Relaxed point defects in WRh5 (Cmmm)

Each is one defect in a periodic cell, named by the atoms that it adds and removes. Nearby atoms may have rearranged, and its site needn't be the most stable one. Unless it was free, the lattice is the bulk crystal's, which may come from another functional.

One interstitial H atom (HRh30W6), relaxed in r2SCAN with the lattice free:
37
Lattice="0 0 7.7208 -5.7608 -5.6975 3.8604 11.5216 0 -7.7208" pbc="T T T"
Rh 9.616 -1.813 -3.876
Rh 3.848 -5.696 -1.941
Rh 5.747 -3.82 -1.941
H 7.689 -3.679 -1.941
Rh 3.851 -1.886 -1.941
Rh 7.689 -1.829 -1.941
W 1.928 -5.692 -0.019
Rh 3.848 -3.881 -0.009
Rh 1.928 -1.825 -0.009
Rh 5.762 -1.813 -0.005
Rh 9.616 -1.813 -0.005
W 3.855 -0.014 -0.02
Rh 0.002 -5.695 1.92
Rh 3.855 -5.695 1.92
Rh -1.913 -3.816 1.92
Rh 1.928 -3.819 1.92
Rh 5.769 -3.816 1.92
Rh 0.008 -1.886 1.92
Rh 3.849 -1.886 1.92
Rh 7.689 -1.879 1.92
Rh 1.928 -0.021 1.92
Rh -3.832 -3.885 3.822
Rh 0.009 -3.881 3.848
Rh 3.848 -3.881 3.848
Rh 1.928 -1.825 3.848
Rh 5.762 -1.813 3.845
W 1.928 -5.692 3.858
W 0.001 -0.014 3.86
W 3.855 -0.014 3.86
Rh 0.009 -5.696 5.78
Rh -1.891 -3.82 5.78
Rh 1.928 -3.812 5.78
Rh 0.006 -1.886 5.78
Rh 1.928 -0.012 5.78
Rh -3.832 -3.885 7.738
Rh 0.009 -3.881 7.712
W 0.001 -0.014 7.7

One interstitial B atom (BRh60W12), relaxed in r2SCAN with the lattice free:
73
Lattice="-5.7682 5.7043 -7.7293 -5.7682 -5.7043 7.7293 0 22.817 -15.4586" pbc="T T T"
Rh -5.764 26.625 -21.261
Rh -5.764 24.633 -19.326
Rh -5.787 22.831 -17.391
Rh -9.608 20.986 -15.464
Rh -5.778 21.008 -15.451
Rh -1.9 21.008 -15.451
W -7.69 22.816 -15.466
Rh -3.839 18.931 -15.363
Rh -5.764 15.216 -13.521
Rh -7.686 17.106 -13.529
Rh -3.839 17.084 -13.515
Rh -9.608 18.993 -13.534
Rh -5.768 18.984 -13.524
Rh -1.911 18.984 -13.524
Rh -7.683 20.92 -13.532
Rh -3.839 20.933 -13.533
Rh -5.753 13.211 -11.6
Rh -7.669 15.304 -11.602
Rh -3.839 15.282 -11.588
W -9.608 17.128 -11.617
W -5.757 17.112 -11.587
W -1.922 17.112 -11.587
Rh -7.683 18.929 -11.597
Rh -3.839 18.924 -11.595
Rh -5.752 11.385 -9.662
Rh -7.582 13.286 -9.662
Rh -3.839 13.282 -9.662
B -9.608 13.373 -9.662
Rh -5.761 15.229 -9.662
Rh -1.918 15.229 -9.662
Rh -9.608 15.387 -9.662
Rh -7.66 17.127 -9.662
Rh -3.839 17.11 -9.662
Rh -9.608 9.57 -7.72
Rh -5.756 9.572 -7.728
Rh -1.923 9.572 -7.728
W -7.66 11.358 -7.7
W -3.839 11.398 -7.735
W -0.019 11.358 -7.7
Rh -5.753 13.211 -7.723
Rh -1.925 13.211 -7.723
W -5.757 17.112 -7.736
Rh -7.686 5.698 -5.794
Rh -3.839 5.675 -5.808
Rh -9.608 7.585 -5.789
Rh -5.768 7.576 -5.799
Rh -1.911 7.576 -5.799
Rh -7.683 9.512 -5.792
Rh -3.839 9.525 -5.79
Rh -5.761 11.402 -5.8
Rh -3.839 7.522 -3.96
Rh -7.691 3.868 -3.866
Rh -3.839 3.865 -3.873
W -9.608 5.693 -3.859
W -5.787 5.653 -3.894
W -1.892 5.653 -3.894
Rh -7.694 7.507 -3.871
Rh -5.778 9.6 -3.873
Rh -7.692 1.879 -1.932
Rh -3.839 1.879 -1.932
Rh -9.608 3.81 -1.932
Rh -5.772 3.805 -1.932
Rh -1.907 3.805 -1.932
Rh -3.839 5.62 -1.932
Rh -7.695 5.681 -1.932
Rh -5.865 7.582 -1.932
W -3.839 0.015 0.023
Rh -9.608 1.811 0.001
Rh -5.764 1.816 0.003
Rh -1.915 1.816 0.003
Rh -5.761 -0.007 1.935
Rh -5.756 -1.836 3.864
Rh -5.755 -3.825 5.797

One interstitial N atom (NRh60W12), relaxed in r2SCAN with the lattice free:
73
Lattice="-5.7607 5.7107 -7.7231 -5.7607 -5.7107 7.7231 0 22.843 -15.4462" pbc="T T T"
Rh -5.763 26.669 -21.245
Rh -5.763 24.659 -19.311
Rh -5.753 22.843 -17.381
Rh -9.595 21.027 -15.451
Rh -5.763 21.027 -15.451
W -7.679 22.843 -15.458
W -5.754 17.132 -15.44
Rh -1.918 21.027 -15.446
W -3.833 22.843 -15.448
W -0.004 22.843 -15.448
Rh -5.763 15.247 -13.517
Rh -7.679 17.132 -13.514
Rh -3.845 17.132 -13.523
Rh -9.596 19.017 -13.517
Rh -5.763 19.017 -13.517
Rh -1.918 19.02 -13.524
Rh -7.679 20.955 -13.515
Rh -3.835 20.958 -13.522
Rh -5.737 13.266 -11.602
Rh -7.679 15.317 -11.593
Rh -3.835 15.316 -11.588
W -9.593 17.132 -11.591
W -5.765 17.132 -11.591
W -1.918 17.132 -11.581
Rh -7.679 18.948 -11.593
Rh -3.835 18.949 -11.588
N -7.679 11.422 -9.658
Rh -5.605 11.422 -9.658
Rh -3.817 13.326 -9.658
Rh -7.679 13.454 -9.658
Rh -1.918 15.249 -9.658
Rh -9.605 15.254 -9.658
Rh -5.753 15.254 -9.658
Rh -7.679 17.132 -9.658
Rh -3.844 17.132 -9.658
Rh -9.621 9.577 -7.714
Rh -5.737 9.577 -7.714
Rh -1.918 9.606 -7.731
W -3.843 11.422 -7.717
Rh -1.918 13.237 -7.731
Rh -9.621 13.266 -7.714
Rh -5.737 13.266 -7.714
W -7.679 11.422 -7.614
Rh -7.679 5.711 -5.802
Rh -3.845 5.711 -5.793
Rh -9.596 7.596 -5.799
Rh -5.763 7.596 -5.799
Rh -1.918 7.599 -5.792
Rh -7.679 9.534 -5.801
Rh -3.835 9.537 -5.793
Rh -5.753 11.422 -5.8
W -1.918 5.711 -3.979
Rh -7.679 3.895 -3.862
Rh -3.861 3.867 -3.879
W -9.604 5.711 -3.876
W -5.754 5.711 -3.876
Rh -7.679 7.526 -3.862
Rh -3.861 7.555 -3.879
Rh -5.763 9.605 -3.865
Rh -7.679 1.883 -1.935
Rh -3.845 1.879 -1.935
Rh -1.918 3.678 -1.935
Rh -9.578 3.806 -1.935
Rh -5.78 3.806 -1.935
Rh -7.679 5.711 -1.935
Rh -3.992 5.711 -1.935
Rh -5.78 7.616 -1.935
Rh -9.595 1.817 -0.005
Rh -5.763 1.817 -0.005
Rh -1.918 1.816 0
Rh -5.753 0 1.93
Rh -5.737 -1.844 3.845
Rh -5.753 -3.832 5.788

One interstitial O atom (ORh60W12), relaxed in r2SCAN with the lattice free:
73
Lattice="-5.7733 5.7108 -7.7259 -5.7733 -5.7109 7.7259 0 22.8434 -15.4518" pbc="T T T"
Rh -5.764 26.652 -21.244
Rh -5.771 24.651 -19.323
Rh -5.801 22.831 -17.403
Rh -9.629 20.998 -15.458
Rh -5.918 20.962 -15.458
O -3.856 21.237 -15.458
W -11.527 22.845 -15.458
W -7.73 22.845 -15.458
Rh -5.792 15.239 -13.513
Rh -7.709 17.114 -13.532
Rh -3.856 17.091 -13.508
Rh -9.629 18.997 -13.536
Rh -5.793 18.972 -13.509
Rh -1.918 18.972 -13.509
Rh -7.72 20.941 -13.518
Rh -3.856 20.896 -13.394
Rh -5.771 13.23 -11.593
Rh -7.699 15.295 -11.605
Rh -3.856 15.303 -11.58
W -9.629 17.121 -11.601
W -5.781 17.111 -11.595
W -1.93 17.111 -11.595
Rh -7.713 18.94 -11.597
Rh -3.856 18.939 -11.598
Rh -9.629 15.186 -9.796
Rh -5.775 11.403 -9.658
Rh -7.691 13.262 -9.681
Rh -3.856 13.287 -9.654
Rh -5.764 15.23 -9.672
Rh -1.947 15.23 -9.672
Rh -7.683 17.12 -9.677
Rh -3.856 17.124 -9.653
Rh -9.629 9.578 -7.732
Rh -5.767 9.584 -7.732
Rh -1.944 9.584 -7.732
W -7.71 11.385 -7.732
W -3.856 11.408 -7.732
Rh -9.629 13.117 -7.732
Rh -5.79 13.217 -7.732
Rh -1.921 13.217 -7.732
Rh -7.567 15.252 -7.732
Rh -7.683 5.698 -5.787
Rh -3.856 5.702 -5.811
Rh -9.629 7.596 -5.758
Rh -5.774 7.585 -5.792
Rh -1.937 7.585 -5.792
Rh -7.692 9.528 -5.787
Rh -3.856 9.529 -5.807
Rh -5.775 11.403 -5.806
Rh -7.699 3.873 -3.859
Rh -3.856 3.881 -3.884
W -9.629 5.699 -3.863
W -5.781 5.689 -3.869
W -1.93 5.689 -3.869
Rh -7.713 7.519 -3.867
Rh -3.856 7.518 -3.866
Rh -5.785 9.584 -3.879
Rh -3.856 1.885 -1.98
Rh -5.792 3.817 -1.951
Rh -1.919 3.817 -1.951
Rh -3.856 5.669 -1.957
Rh -5.793 7.551 -1.955
Rh -7.711 1.874 -1.946
Rh -9.629 3.818 -1.931
Rh -7.709 5.692 -1.932
W -3.856 0.329 -0.006
Rh -9.629 1.817 -0.006
Rh -5.837 1.838 -0.006
Rh -1.874 1.838 -0.006
W -5.775 5.674 -0.006
Rh -5.801 -0.012 1.938
Rh -5.785 -1.837 3.867
Rh -5.774 -3.837 5.78

One interstitial Li atom (LiRh60W12), relaxed in r2SCAN with the lattice free:
73
Lattice="-5.7775 5.706 -7.7276 -5.7775 -5.706 7.7276 0 22.8238 -15.4552" pbc="T T T"
Rh -5.775 26.629 -21.258
Rh -5.776 24.646 -19.321
Rh -5.834 22.851 -17.387
Rh -9.623 20.985 -15.465
Rh -5.765 20.993 -15.469
Rh -1.927 20.993 -15.469
W -7.7 22.814 -15.467
Rh -3.846 18.921 -15.287
Rh -5.775 15.217 -13.516
Rh -7.696 17.103 -13.514
Rh -3.846 17.076 -13.494
Rh -9.623 19.001 -13.53
Rh -5.785 18.986 -13.508
Rh -1.906 18.986 -13.508
Rh -7.694 20.923 -13.53
Rh -3.846 20.939 -13.531
Rh -5.751 13.207 -11.607
Rh -7.704 15.287 -11.578
Rh -3.846 15.279 -11.582
W -9.623 17.14 -11.632
W -5.769 17.109 -11.579
W -1.923 17.109 -11.579
Rh -7.692 18.94 -11.593
Rh -3.846 18.931 -11.586
Rh -5.745 11.372 -9.659
Rh -7.513 13.27 -9.659
Rh -3.846 13.277 -9.659
Li -9.623 13.456 -9.659
Rh -5.761 15.227 -9.659
Rh -1.93 15.227 -9.659
Rh -9.623 15.526 -9.659
Rh -7.635 17.145 -9.659
Rh -3.846 17.118 -9.659
Rh -9.623 9.568 -7.713
Rh -5.773 9.575 -7.722
Rh -1.919 9.575 -7.722
W -7.699 11.397 -7.724
W -3.846 11.391 -7.73
Rh -5.751 13.207 -7.712
Rh -1.94 13.207 -7.712
W -5.769 17.109 -7.74
Rh -7.696 5.691 -5.805
Rh -3.846 5.664 -5.825
Rh -9.623 7.589 -5.789
Rh -5.785 7.574 -5.811
Rh -1.906 7.574 -5.811
Rh -7.694 9.511 -5.789
Rh -3.846 9.527 -5.787
Rh -5.773 11.397 -5.786
Rh -3.846 7.509 -4.032
Rh -7.696 3.869 -3.869
Rh -3.846 3.862 -3.879
W -9.623 5.685 -3.862
W -5.769 5.692 -3.868
W -1.922 5.692 -3.868
Rh -7.717 7.501 -3.879
Rh -5.765 9.581 -3.85
Rh -7.711 1.888 -1.932
Rh -3.846 1.878 -1.932
Rh -9.623 3.808 -1.932
Rh -5.782 3.804 -1.932
Rh -1.909 3.804 -1.932
Rh -3.846 5.594 -1.932
Rh -7.724 5.666 -1.932
Rh -5.955 7.564 -1.932
W -3.846 0.022 0.041
Rh -9.623 1.813 -0.006
Rh -5.776 1.822 0.002
Rh -1.915 1.822 0.002
W -5.769 5.692 0.004
Rh -5.773 -0.015 1.922
Rh -5.773 -1.837 3.859
Rh -5.758 -3.818 5.796

One interstitial Cl atom (ClRh60W12), relaxed in r2SCAN with the lattice free:
73
Lattice="-5.7942 5.7267 -7.752 -5.7942 -5.7267 7.752 0 22.9069 -15.504" pbc="T T T"
Rh -5.766 26.737 -21.289
Rh -5.792 24.731 -19.394
Rh -5.819 22.908 -17.467
Rh -6.056 21.005 -15.514
Rh -9.66 21.067 -15.514
Cl -3.866 21.163 -15.514
Rh -5.808 15.302 -13.568
Rh -7.736 17.17 -13.585
Rh -3.866 17.151 -13.557
Rh -9.66 19.059 -13.585
Rh -5.821 19.025 -13.547
Rh -1.91 19.025 -13.547
Rh -7.759 21.01 -13.537
Rh -3.866 20.956 -13.328
Rh -7.702 15.355 -11.664
W -9.66 17.202 -11.658
Rh -5.792 13.278 -11.634
Rh -3.866 15.37 -11.629
W -5.8 17.171 -11.638
W -1.931 17.171 -11.638
Rh -7.734 19.004 -11.642
Rh -3.866 18.974 -11.625
Rh -9.66 15.23 -9.949
Rh -5.79 11.444 -9.691
Rh -7.704 13.298 -9.73
Rh -3.866 13.332 -9.691
Rh -5.766 15.283 -9.74
Rh -1.965 15.283 -9.74
Rh -7.706 17.181 -9.715
Rh -3.866 17.18 -9.676
Rh -7.632 7.604 -7.762
Rh -9.66 9.625 -7.762
Rh -5.778 9.625 -7.762
Rh -1.953 9.625 -7.762
W -7.717 11.414 -7.762
W -3.866 11.44 -7.762
Rh -9.66 13.131 -7.762
Rh -5.784 13.241 -7.762
Rh -1.947 13.241 -7.762
Rh -7.469 15.278 -7.762
Rh -7.706 5.728 -5.81
Rh -3.866 5.727 -5.848
Rh -5.788 7.614 -5.811
Rh -1.943 7.614 -5.811
Rh -7.717 9.575 -5.816
Rh -3.866 9.57 -5.823
Rh -5.79 11.444 -5.833
Rh -9.66 7.646 -5.742
Rh -7.702 3.901 -3.861
Rh -3.866 3.917 -3.895
W -9.66 5.749 -3.866
W -5.8 5.717 -3.886
W -1.931 5.717 -3.886
Rh -3.866 7.521 -3.899
Rh -7.734 7.551 -3.882
Rh -5.824 9.628 -3.912
Rh -7.737 1.887 -1.962
Rh -3.866 1.92 -2.031
Rh -5.808 3.848 -1.957
Rh -1.923 3.848 -1.957
Rh -3.866 5.697 -1.968
Rh -5.821 7.571 -1.978
Rh -9.66 3.843 -1.95
Rh -7.736 5.717 -1.939
W -11.542 0.039 -0.01
W -7.778 0.039 -0.01
W -3.866 0.501 -0.01
Rh -9.66 1.845 -0.01
Rh -5.893 1.877 -0.01
W -5.809 5.688 -0.01
Rh -5.819 0.001 1.942
Rh -5.824 -1.825 3.891
Rh -5.788 -3.84 5.79

One interstitial He atom (HeRh60W12), relaxed in r2SCAN with the lattice free:
73
Lattice="-5.764 5.7126 -7.7174 -5.764 -5.7126 7.7174 0 22.8502 -15.4348" pbc="T T T"
Rh -5.785 26.664 -21.219
Rh -5.799 24.682 -19.279
Rh -5.775 22.844 -17.357
Rh -9.62 21.017 -15.432
Rh -5.778 21.017 -15.432
Rh -1.935 21.012 -15.434
W -3.847 22.839 -15.427
W -0.024 22.839 -15.427
Rh -5.786 15.254 -13.488
Rh -3.859 17.132 -13.484
Rh -7.699 17.18 -13.54
Rh -9.627 19.029 -13.498
Rh -5.771 19.029 -13.498
Rh -1.935 19.011 -13.495
Rh -7.699 20.954 -13.501
Rh -3.849 20.951 -13.502
Rh -5.672 13.185 -11.562
He -7.699 13.825 -11.562
Rh -3.866 15.31 -11.562
Rh -7.699 15.546 -11.562
W -1.935 17.124 -11.562
W -9.659 17.179 -11.562
W -5.739 17.179 -11.562
Rh -7.699 18.965 -11.562
Rh -3.835 18.97 -11.562
Rh -5.77 11.402 -9.624
Rh -3.849 13.305 -9.623
Rh -1.935 15.242 -9.647
Rh -9.612 15.254 -9.636
Rh -5.786 15.254 -9.636
Rh -3.859 17.132 -9.64
Rh -7.699 17.18 -9.583
Rh -7.699 13.241 -9.516
Rh -9.62 9.592 -7.692
Rh -5.778 9.592 -7.692
Rh -1.935 9.586 -7.69
W -7.699 11.423 -7.704
W -3.847 11.414 -7.697
W -0.024 11.414 -7.697
Rh -9.643 13.238 -7.697
Rh -5.755 13.238 -7.697
Rh -1.935 13.259 -7.722
Rh -1.935 7.529 -5.89
Rh -7.699 5.7 -5.775
Rh -3.864 5.69 -5.783
Rh -9.613 7.592 -5.783
Rh -5.785 7.592 -5.783
Rh -7.699 9.529 -5.759
Rh -3.848 9.542 -5.77
Rh -5.775 11.419 -5.767
Rh -7.699 3.87 -3.844
Rh -3.87 3.871 -3.844
W -1.935 5.599 -3.844
W -9.607 5.689 -3.844
W -5.791 5.689 -3.844
Rh -7.699 7.525 -3.844
Rh -3.962 7.473 -3.844
Rh -5.769 9.597 -3.844
Rh -7.699 1.874 -1.911
Rh -3.863 1.891 -1.908
Rh -9.613 3.813 -1.905
Rh -5.785 3.813 -1.905
Rh -1.935 3.817 -1.905
Rh -7.699 5.7 -1.914
Rh -3.864 5.69 -1.906
Rh -5.785 7.592 -1.906
W -7.699 -0.002 0.015
Rh -9.643 1.813 0.008
Rh -5.755 1.813 0.008
Rh -1.935 1.834 0.033
Rh -5.77 -0.023 1.935
Rh -5.764 -1.841 3.873
Rh -5.771 -3.821 5.809

One interstitial Co atom (CoRh60W12, net moment 1.5 μB), relaxed in r2SCAN with the lattice free:
73
Lattice="5.7789 -5.7255 7.7555 5.7877 5.7344 -7.7556 0.0177 22.9199 -15.5111" pbc="T T T"
Rh 5.811 26.777 -21.326
Rh 5.726 24.799 -19.379
Rh 5.785 22.933 -17.446
W 5.802 17.207 -15.497
Rh 2.018 21.114 -15.48
Rh 5.745 21.126 -15.487
Rh 9.656 21.102 -15.483
Rh 5.872 15.244 -13.818
Rh 3.879 17.162 -13.555
Rh 7.742 17.207 -13.574
Rh 1.942 19.085 -13.578
Rh 5.801 19.114 -13.617
Rh 9.666 19.107 -13.597
Rh 7.735 21.054 -13.572
Rh 3.87 21.048 -13.542
Rh 5.829 13.167 -11.623
Rh 3.129 15.323 -11.623
Rh 7.765 15.352 -11.623
Co 5.28 15.471 -11.623
W 9.676 17.157 -11.623
W 1.86 17.429 -11.623
W 5.911 17.609 -11.623
Rh 3.849 19.062 -11.623
Rh 7.864 19.093 -11.623
Rh 5.791 11.457 -9.679
Rh 7.744 13.349 -9.68
Rh 3.864 13.37 -9.702
Rh 9.656 15.308 -9.694
Rh 3.879 17.162 -9.691
Rh 7.742 17.207 -9.672
Rh 1.862 15.268 -9.494
Rh 5.872 15.244 -9.428
Rh 9.647 9.643 -7.763
Rh 2.009 9.654 -7.766
Rh 5.737 9.666 -7.759
W 3.864 11.501 -7.767
W 5.793 5.747 -7.749
W 7.729 11.465 -7.74
Rh 1.929 13.307 -7.749
Rh 5.811 13.286 -7.744
Rh 9.651 13.285 -7.733
Rh 7.641 9.542 -5.997
Rh 3.866 5.735 -5.804
Rh 7.715 5.727 -5.81
Rh 1.956 7.614 -5.81
Rh 5.776 7.624 -5.809
Rh 9.643 7.644 -5.788
Rh 3.868 9.574 -5.796
Rh 5.776 11.473 -5.8
Rh 3.87 3.926 -3.868
Rh 7.689 3.917 -3.868
W 1.965 5.725 -3.868
W 5.757 5.731 -3.868
W 9.653 5.699 -3.868
Rh 7.685 7.439 -3.868
Rh 3.863 7.566 -3.868
Rh 5.842 9.633 -3.868
Rh 3.869 1.912 -1.894
Rh 7.712 1.899 -1.913
Rh 1.939 3.86 -1.919
Rh 5.793 3.857 -1.92
Rh 9.64 3.862 -1.948
Rh 3.866 5.735 -1.931
Rh 7.715 5.727 -1.925
Rh 5.776 7.624 -1.926
W 3.855 0.041 0.032
W 7.72 0.005 0.005
Rh 1.92 1.847 0.014
Rh 5.802 1.826 0.009
Rh 9.642 1.825 -0.002
Rh 5.782 -0.003 1.944
Rh 5.811 -1.814 3.888
Rh 5.784 -3.806 5.882
